Relaxed point defects in Cd2Zn3I8 (P21/m)

Each is one defect in a periodic cell, named by the atoms that it adds and removes. Nearby atoms may have rearranged, and its site needn't be the most stable one. Unless it was free, the lattice is the bulk crystal's, which may come from another functional.

One Cd vacancy (Cd11I48Zn18), relaxed in r2SCAN+rVV10:
77
Lattice="0 12.5122 0 -0.5993 25.0244 12.8465 17.6261 25.0244 -0.0003" pbc="T T T"
I 14.171 21.913 0.163
I 14.077 26.067 0.176
I 14.171 30.221 0.163
Cd 6.271 11.073 0.278
Cd 6.271 16.036 0.278
Cd 11.326 26.067 0.694
I 0.251 13.554 1.74
I 0.289 5.214 1.76
I 0.289 9.382 1.76
I 10.813 19.811 2.038
Cd 7.817 19.811 2.194
Cd 7.937 23.922 2.316
Cd 7.937 28.211 2.316
I 10.892 23.819 2.386
I 10.892 28.315 2.386
Zn 15.367 30.245 2.448
Zn 15.367 34.401 2.448
Zn 15.352 38.579 2.468
I 4.133 13.554 3.168
I 4.16 17.74 3.208
I 4.16 21.881 3.208
I 14.778 32.323 3.931
I 14.789 36.49 3.939
I 14.789 40.668 3.939
Zn 1.608 13.554 3.95
Zn 1.626 17.728 3.969
Zn 1.626 21.893 3.969
I 8.013 26.067 4.417
I 8.036 21.822 4.495
I 8.036 30.311 4.495
Zn 5.519 26.067 5.345
Zn 5.561 21.876 5.388
Zn 5.561 30.257 5.388
I 1.167 15.635 5.472
I 1.177 19.811 5.488
I 1.167 23.986 5.472
I 11.872 38.579 5.946
I 11.886 30.272 5.987
I 11.886 34.373 5.987
I 5.16 23.987 6.885
I 5.16 28.146 6.885
I 5.184 32.323 6.951
I 15.872 38.579 7.399
I 15.875 42.751 7.398
I 15.875 46.919 7.398
Zn 11.404 36.491 7.474
Zn 11.404 40.667 7.474
Zn 11.438 32.323 7.555
I 8.952 36.462 8.282
I 8.952 40.696 8.282
I 9.042 32.323 8.611
I 2.268 21.894 8.932
I 2.268 30.239 8.932
Zn 15.352 40.667 8.895
Zn 15.396 44.835 8.91
Zn 15.352 49.003 8.895
I 2.302 26.067 8.951
I 12.842 40.656 9.652
I 12.901 44.835 9.708
I 12.842 49.014 9.652
Zn 1.653 23.972 10.397
Zn 1.653 28.161 10.397
Zn 1.674 32.323 10.419
Cd 9.253 34.74 10.588
Cd 9.253 42.418 10.588
I 6.198 34.506 10.749
I 6.198 42.652 10.749
I 16.747 49.006 11.095
I 16.747 53.176 11.095
I 16.773 57.347 11.113
I 8.562 38.579 11.863
I 2.908 32.323 12.697
I 2.872 36.536 12.7
I 2.872 40.622 12.7
Cd 5.814 44.835 12.745
Cd 10.662 42.72 12.838
Cd 10.662 46.95 12.838
